Relaxed crystal structures

SrAcTi2O6 (Fm-3m), relaxed in r2SCAN:
{"group": "Fm-3m", "cell": {"a": 7.902}, "sites": [["Ac", "4a", 0, 0, 0], ["Sr", "4b", 0.5, 0.5, 0.5], ["Ti", "8c", 0.25, 0.25, 0.25], ["O", "24d", 0, 0.25, 0.25]]}

KSrNb2O6 (P4/mmm), relaxed in r2SCAN:
{"group": "P4/mmm", "cell": {"a": 4.018, "c": 8.017}, "sites": [["K", "1a", 0, 0, 0], ["Sr", "1b", 0, 0, 0.5], ["Nb", "2h", 0.5, 0.5, 0.2478], ["O", "1c", 0.5, 0.5, 0], ["O", "1d", 0.5, 0.5, 0.5], ["O", "4i", 0, 0.5, 0.2602]]}

KSrSb2O6 (Fm-3m), relaxed in r2SCAN:
{"group": "Fm-3m", "cell": {"a": 8.144}, "sites": [["K", "4a", 0, 0, 0], ["Sr", "4b", 0.5, 0.5, 0.5], ["Sb", "8c", 0.25, 0.25, 0.25], ["O", "24d", 0, 0.25, 0.25]]}

SrPb2AcO6 (Imm2), relaxed in PBE:
{"group": "Imm2", "cell": {"a": 6.136, "b": 8.743, "c": 6.119}, "sites": [["Ac", "2a", 0, 0, 0.515], ["Sr", "2b", 0, 0.5, 0.4657], ["Pb", "4d", 0, 0.2513, -0.0098], ["O", "2a", 0, 0, 0.11], ["O", "2b", 0, 0.5, 0.8762], ["O", "8e", 0.2536, 0.3197, 0.236]]}

SrAcSn2O6 (Imm2), relaxed in PBE:
{"group": "Imm2", "cell": {"a": 5.945, "b": 8.423, "c": 5.971}, "sites": [["Ac", "2a", 0, 0, 0.51], ["Sr", "2b", 0, 0.5, 0.4792], ["Sn", "4d", 0, 0.2508, -0.0062], ["O", "2a", 0, 0, 0.0912], ["O", "2b", 0, 0.5, 0.901], ["O", "8e", 0.2529, 0.3047, 0.2402]]}

KSrSb2O6 (P4/mmm), relaxed in r2SCAN:
{"group": "P4/mmm", "cell": {"a": 4.074, "c": 8.148}, "sites": [["K", "1a", 0, 0, 0], ["Sr", "1b", 0, 0, 0.5], ["Sb", "2h", 0.5, 0.5, 0.2478], ["O", "1c", 0.5, 0.5, 0], ["O", "1d", 0.5, 0.5, 0.5], ["O", "4i", 0, 0.5, 0.2659]]}

KSrTa2O6 (P4/mmm), relaxed in r2SCAN:
{"group": "P4/mmm", "cell": {"a": 4.013, "c": 8.008}, "sites": [["K", "1a", 0, 0, 0], ["Sr", "1b", 0, 0, 0.5], ["Ta", "2h", 0.5, 0.5, 0.2477], ["O", "1c", 0.5, 0.5, 0], ["O", "1d", 0.5, 0.5, 0.5], ["O", "4i", 0, 0.5, 0.2599]]}

KSrTa2O6 (P4/mmm), relaxed in PBE:
{"group": "P4/mmm", "cell": {"a": 4.045, "c": 8.07}, "sites": [["K", "1a", 0, 0, 0], ["Sr", "1b", 0, 0, 0.5], ["Ta", "2h", 0.5, 0.5, 0.248], ["O", "1c", 0.5, 0.5, 0], ["O", "1d", 0.5, 0.5, 0.5], ["O", "4i", 0, 0.5, 0.26]]}

RbSrBi2O6 (P4/mmm), relaxed in r2SCAN:
{"group": "P4/mmm", "cell": {"a": 4.259, "c": 8.518}, "sites": [["Rb", "1a", 0, 0, 0], ["Sr", "1b", 0, 0, 0.5], ["Bi", "2h", 0.5, 0.5, 0.2508], ["O", "1c", 0.5, 0.5, 0], ["O", "1d", 0.5, 0.5, 0.5], ["O", "4i", 0, 0.5, 0.2769]]}

RbSrBi2O6 (Fm-3m), relaxed in PBE:
{"group": "Fm-3m", "cell": {"a": 8.626}, "sites": [["Rb", "4a", 0, 0, 0], ["Sr", "4b", 0.5, 0.5, 0.5], ["Bi", "8c", 0.25, 0.25, 0.25], ["O", "24d", 0, 0.25, 0.25]]}
